Relaxed structures: Pnma NdScO3(001) on F-43m InP(110)

1 cell of NdScO3(001) on 2 of InP(110), with [100] along [001]; the film is strained by +4.0% and +1.6% in the plane and −2.1% along its normal. The learned potential PET-MAD placed the film on the substrate, for up to three pairs of terminations. DFT then relaxed up to 6 Å on each side of the interface, with the rest of the substrate held and the rest of the film rigid, and the same atoms of each slab alone.

The interface (22 In, 14 Nd, 42 O, 22 P and 14 Sc atoms), relaxed in r2SCAN+rVV10:
114
Lattice="0 5.886 0 -8.3241 0 0 0 0 56" pbc="T T F"
P -6.245 4.235 7.427
P -2.083 4.235 7.427
In -4.165 5.468 8.088
In -0.003 5.468 8.088
In -6.24 2.93 9.647
In -2.079 2.93 9.647
P -8.322 1.466 9.747
P -4.16 1.466 9.747
P -6.242 4.383 11.781
P -2.08 4.383 11.781
In -8.322 5.865 11.841
In -4.16 5.865 11.841
P -4.162 1.472 13.887
P 0 1.472 13.887
In -6.243 2.943 13.887
In -2.081 2.943 13.887
In -4.162 0 15.968
In 0 0 15.968
P -6.243 4.415 15.968
P -2.081 4.415 15.968
P -4.162 1.472 18.049
P 0 1.472 18.049
In -6.243 2.943 18.049
In -2.081 2.943 18.049
In -4.162 0 20.13
In 0 0 20.13
P -6.243 4.415 20.13
P -2.081 4.415 20.13
P -4.162 1.472 22.211
P 0 1.472 22.211
In -6.243 2.943 22.211
In -2.081 2.943 22.211
P -6.246 4.388 24.321
P -2.084 4.436 24.279
In -8.306 5.885 24.291
In -4.186 5.885 24.291
In -2.085 2.921 26.323
P -8.32 1.485 26.364
P -4.175 1.486 26.364
In -6.248 2.973 26.468
In -4.096 5.739 28.291
In -0.075 5.737 28.292
P -2.086 4.16 28.507
P -6.246 4.36 28.605
O -3.937 0.661 30.274
O -0.234 0.66 30.278
O -6.252 2.198 31.242
Nd -2.081 5.278 31.236
Nd -6.251 5.753 31.22
Sc -4.175 2.438 31.283
Sc 0 2.435 31.296
O -2.087 2.821 31.729
O -7.945 4.347 32.184
O -4.554 4.348 32.182
O -8.104 1.452 33.024
O -4.398 1.454 33.003
O -2.089 5.672 33.463
Nd -6.248 2.84 33.766
Sc -0.017 5.443 33.977
Sc -4.156 5.454 33.952
Nd -2.086 2.17 34.052
O -6.245 5.222 34.428
O -3.674 3.737 35.041
O -0.49 3.704 35.022
O -0.493 0.706 35.618
O -3.729 0.784 35.575
O -6.253 2.275 36.094
Nd -2.102 5.121 36.56
Sc -8.311 2.494 36.666
Sc -4.148 2.495 36.669
Nd -6.198 5.755 36.776
O -2.049 2.709 37.24
O -7.813 4.29 37.719
O -4.573 4.206 37.763
O -7.808 1.344 38.34
O -4.57 1.263 38.3
O -2.048 5.649 38.822
Nd -6.196 2.814 39.285
Sc -8.313 5.439 39.394
Sc -4.15 5.439 39.393
Nd -2.101 2.177 39.5
O -6.255 5.218 39.967
O -0.486 3.645 40.442
O -3.729 3.727 40.487
O -3.729 0.784 41.026
O -0.493 0.706 41.07
O -6.253 2.275 41.546
Nd -2.102 5.121 42.012
Sc -8.311 2.494 42.118
Sc -4.148 2.495 42.12
Nd -6.198 5.755 42.227
O -2.049 2.709 42.691
O -4.573 4.206 43.214
O -7.813 4.29 43.17
O -7.817 1.303 43.777
O -4.614 1.268 43.762
O -2.055 5.627 44.37
Nd -6.213 2.793 44.789
Sc -4.127 5.447 44.891
Sc -8.301 5.458 44.869
Nd -2.054 2.161 45.033
O -6.212 5.212 45.431
O -3.854 3.594 45.848
O -0.239 3.594 45.823
O -3.692 0.748 46.581
O -0.413 0.751 46.576
O -6.214 2.216 47.389
Sc -8.31 2.685 47.558
Sc -4.116 2.684 47.574
Nd -2.051 5.184 47.746
Nd -6.215 5.555 47.71
O -2.049 2.765 47.852
O -8.125 4.481 48.473
O -4.3 4.482 48.487

The strained slab of Pnma NdScO3(001) alone (14 Nd, 42 O and 14 Sc atoms), relaxed in r2SCAN+rVV10:
70
Lattice="0 5.886 0 -8.3241 0 0 0 0 32" pbc="T T F"
O -3.976 0.512 7.032
O -0.197 0.513 7.04
O -6.253 2.229 7.605
Nd -2.085 5.286 7.76
Nd -6.252 5.768 7.826
Sc -8.309 2.318 7.914
Sc -4.193 2.317 7.899
O -2.088 2.832 8.159
O -7.85 4.247 8.879
O -4.647 4.247 8.875
O -7.995 1.418 9.645
O -4.517 1.415 9.621
O -2.09 5.726 9.965
Nd -6.249 2.885 10.378
Sc -4.17 5.438 10.541
Sc -0.003 5.428 10.567
Nd -2.087 2.175 10.663
O -6.245 5.223 11.093
O -3.635 3.74 11.642
O -0.531 3.708 11.626
O -0.493 0.715 12.223
O -3.729 0.793 12.18
O -6.253 2.285 12.699
Nd -2.101 5.13 13.165
Sc -8.31 2.504 13.271
Sc -4.147 2.504 13.273
Nd -6.198 5.765 13.381
O -2.048 2.719 13.845
O -7.812 4.3 14.324
O -4.572 4.215 14.368
O -4.569 1.273 14.905
O -7.808 1.353 14.945
O -2.047 5.658 15.426
Nd -6.196 2.823 15.89
Sc -8.312 5.448 15.999
Sc -4.15 5.449 15.998
Nd -2.1 2.186 16.105
O -6.254 5.228 16.572
O -0.485 3.655 17.047
O -3.728 3.737 17.092
O -3.729 0.793 17.631
O -0.493 0.715 17.675
O -6.253 2.285 18.151
Nd -2.101 5.13 18.617
Sc -8.31 2.504 18.723
Sc -4.147 2.504 18.725
Nd -6.198 5.765 18.832
O -2.048 2.719 19.296
O -4.572 4.215 19.819
O -7.812 4.3 19.775
O -7.816 1.312 20.382
O -4.613 1.277 20.367
O -2.054 5.636 20.975
Nd -6.213 2.803 21.394
Sc -8.3 5.468 21.474
Sc -4.126 5.457 21.496
Nd -2.053 2.17 21.638
O -6.211 5.221 22.036
O -0.238 3.603 22.428
O -3.853 3.604 22.453
O -3.691 0.758 23.186
O -0.412 0.761 23.181
O -6.213 2.226 23.994
Sc -8.309 2.694 24.163
Sc -4.116 2.693 24.179
Nd -6.214 5.564 24.315
Nd -2.05 5.194 24.351
O -2.048 2.774 24.457
O -8.124 4.491 25.078
O -4.299 4.492 25.092
